Relaxed surfaces of MoC (Immm)

Miller indices refer to the conventional cell with roughly a = 2.9 Å, b = 2.8 Å, c = 20.3 Å. A slab's termination, or an adsorbate's site, needn't be the most stable one. Unless it was free, the lattice is the bulk crystal's, which may come from another functional.

A (001) slab (4 C and 4 Mo atoms), relaxed in r2SCAN with the first 4 atoms held:
8
Lattice="2.8619 0 0 0 2.9006 0 0 0 23.2616" pbc="T T F"
C 0 0 6.218
Mo 1.431 1.45 6.802
C 0 1.45 8.544
Mo 1.431 0 9.316
Mo 0 1.45 11.454
C 1.431 0 12.175
Mo 0 0 13.95
C 1.431 1.45 14.526

A (001) slab with H2O added as an adsorbate (20 C, 2 H, 20 Mo and 1 O atoms), relaxed in r2SCAN with the first 20 atoms held:
43
Lattice="-5.7238 2.9006 0 -2.8619 -5.8012 0 0 0 23.2616" pbc="T T F"
C -5.724 -2.901 6.218
C -2.862 -2.901 6.218
C -5.724 0 6.218
C -2.862 0 6.218
C 0 0 6.218
Mo -4.293 -4.351 6.802
Mo -7.155 -1.45 6.802
Mo -4.293 -1.45 6.802
Mo -1.431 -1.45 6.802
Mo -4.293 1.45 6.802
C -2.862 -4.351 8.544
C -5.724 -1.45 8.544
C -2.862 -1.45 8.544
C -5.724 1.45 8.544
C -2.862 1.45 8.544
Mo -7.155 -2.901 9.316
Mo -4.293 -2.901 9.316
Mo -1.431 -2.901 9.316
Mo -4.293 0 9.316
Mo -1.431 0 9.316
Mo -2.86 -4.362 11.473
Mo -5.727 -1.453 11.461
Mo -2.859 -1.448 11.456
Mo -5.723 1.461 11.472
Mo -2.863 1.451 11.467
C -7.161 -2.9 12.229
C -4.291 -2.9 12.17
C -7.153 0.001 12.18
C -4.293 -0.001 12.178
C -1.427 -0.001 12.218
Mo -2.855 -2.904 13.939
Mo -5.724 0.004 13.94
Mo -5.717 -2.899 13.956
Mo -2.869 -0.002 13.95
Mo -0.005 0.001 14.04
C -4.308 -4.325 14.532
C -4.288 -1.458 14.511
C -1.446 -1.466 14.532
C -7.128 -1.424 14.568
C -4.273 1.418 14.563
O -8.568 -2.899 16.519
H -7.979 -2.138 16.634
H -5.131 2.132 16.635

A (001) slab with NH3 added as an adsorbate (20 C, 3 H, 20 Mo and 1 N atoms), relaxed in r2SCAN with the first 20 atoms held:
44
Lattice="-5.7238 2.9006 0 -2.8619 -5.8012 0 0 0 23.2616" pbc="T T F"
C -5.724 -2.901 6.218
C -2.862 -2.901 6.218
C -5.724 0 6.218
C -2.862 0 6.218
C 0 0 6.218
Mo -4.293 -4.351 6.802
Mo -7.155 -1.45 6.802
Mo -4.293 -1.45 6.802
Mo -1.431 -1.45 6.802
Mo -4.293 1.45 6.802
C -2.862 -4.351 8.544
C -5.724 -1.45 8.544
C -2.862 -1.45 8.544
C -5.724 1.45 8.544
C -2.862 1.45 8.544
Mo -7.155 -2.901 9.316
Mo -4.293 -2.901 9.316
Mo -1.431 -2.901 9.316
Mo -4.293 0 9.316
Mo -1.431 0 9.316
Mo -5.724 -4.35 11.47
Mo -2.862 -4.349 11.469
Mo -5.723 -1.451 11.468
Mo -2.858 -1.45 11.469
Mo -5.726 1.452 11.468
C -7.151 -2.897 12.219
C -4.294 -2.903 12.221
C -1.43 -2.894 12.234
C -4.29 0.001 12.212
C -1.433 -0.006 12.235
Mo -8.565 -2.877 13.936
Mo -2.881 -2.919 13.945
Mo -5.704 -0.018 13.936
Mo -2.883 0.017 13.944
Mo -5.726 -2.9 13.97
C -4.299 -4.371 14.592
C -4.254 -1.453 14.57
C -7.146 -1.427 14.588
C -4.336 1.455 14.59
C -1.418 -1.447 14.721
N -1.34 -1.437 16.261
H -6.07 1.453 16.52
H -1.772 -0.587 16.632
H -1.799 -2.263 16.652

A (001) slab with NH3 added as an adsorbate (20 C, 3 H, 20 Mo and 1 N atoms), relaxed in r2SCAN with the first 20 atoms held:
44
Lattice="-5.7238 2.9006 0 -2.8619 -5.8012 0 0 0 23.2616" pbc="T T F"
C -5.724 -2.901 6.218
C -2.862 -2.901 6.218
C -5.724 0 6.218
C -2.862 0 6.218
C 0 0 6.218
Mo -4.293 -4.351 6.802
Mo -7.155 -1.45 6.802
Mo -4.293 -1.45 6.802
Mo -1.431 -1.45 6.802
Mo -4.293 1.45 6.802
C -2.862 -4.351 8.544
C -5.724 -1.45 8.544
C -2.862 -1.45 8.544
C -5.724 1.45 8.544
C -2.862 1.45 8.544
Mo -7.155 -2.901 9.316
Mo -4.293 -2.901 9.316
Mo -1.431 -2.901 9.316
Mo -4.293 0 9.316
Mo -1.431 0 9.316
Mo -2.861 -4.367 11.473
Mo -5.727 -1.451 11.456
Mo -2.858 -1.449 11.457
Mo -2.862 1.449 11.466
Mo -5.724 1.465 11.475
C -7.157 -2.901 12.229
C -4.292 -2.901 12.165
C -7.154 -0.001 12.172
C -4.292 0 12.171
C -1.426 -0.001 12.226
Mo -5.706 -2.899 13.95
Mo -2.852 -2.904 13.931
Mo -5.728 0.004 13.934
Mo -2.873 -0.002 13.954
Mo -8.58 -2.9 14.086
C -4.291 -1.452 14.501
C -4.313 -4.311 14.551
C -1.462 -1.481 14.556
C -7.121 -1.422 14.556
C -4.265 1.41 14.558
N -8.566 -2.886 16.419
H -0.661 -0.664 16.746
H -3.092 -4.865 16.756
H -7.644 -3.14 16.753

A (001) slab (20 C and 20 Mo atoms), relaxed in r2SCAN with the first 20 atoms held:
40
Lattice="-5.7238 2.9006 0 -2.8619 -5.8012 0 0 0 23.2616" pbc="T T F"
C -5.724 -2.901 6.218
C -2.862 -2.901 6.218
C -5.724 0 6.218
C -2.862 0 6.218
C 0 0 6.218
Mo -4.293 -4.351 6.802
Mo -7.155 -1.45 6.802
Mo -4.293 -1.45 6.802
Mo -1.431 -1.45 6.802
Mo -4.293 1.45 6.802
C -2.862 -4.351 8.544
C -5.724 -1.45 8.544
C -2.862 -1.45 8.544
C -5.724 1.45 8.544
C -2.862 1.45 8.544
Mo -7.155 -2.901 9.316
Mo -4.293 -2.901 9.316
Mo -1.431 -2.901 9.316
Mo -4.293 0 9.316
Mo -1.431 0 9.316
Mo -2.862 -4.351 11.467
Mo -5.724 -1.45 11.466
Mo -2.862 -1.451 11.467
Mo -5.724 1.45 11.466
Mo -2.862 1.45 11.467
C -7.154 -2.901 12.195
C -4.292 -2.901 12.196
C -1.43 -2.901 12.196
C -4.292 0 12.195
C -1.431 0 12.196
Mo -8.583 -2.901 13.964
Mo -5.721 -2.901 13.964
Mo -2.859 -2.901 13.964
Mo -5.722 0 13.964
Mo -2.859 0 13.964
C -4.29 -4.351 14.548
C -7.152 -1.451 14.548
C -4.29 -1.45 14.547
C -1.428 -1.45 14.549
C -4.29 1.45 14.547
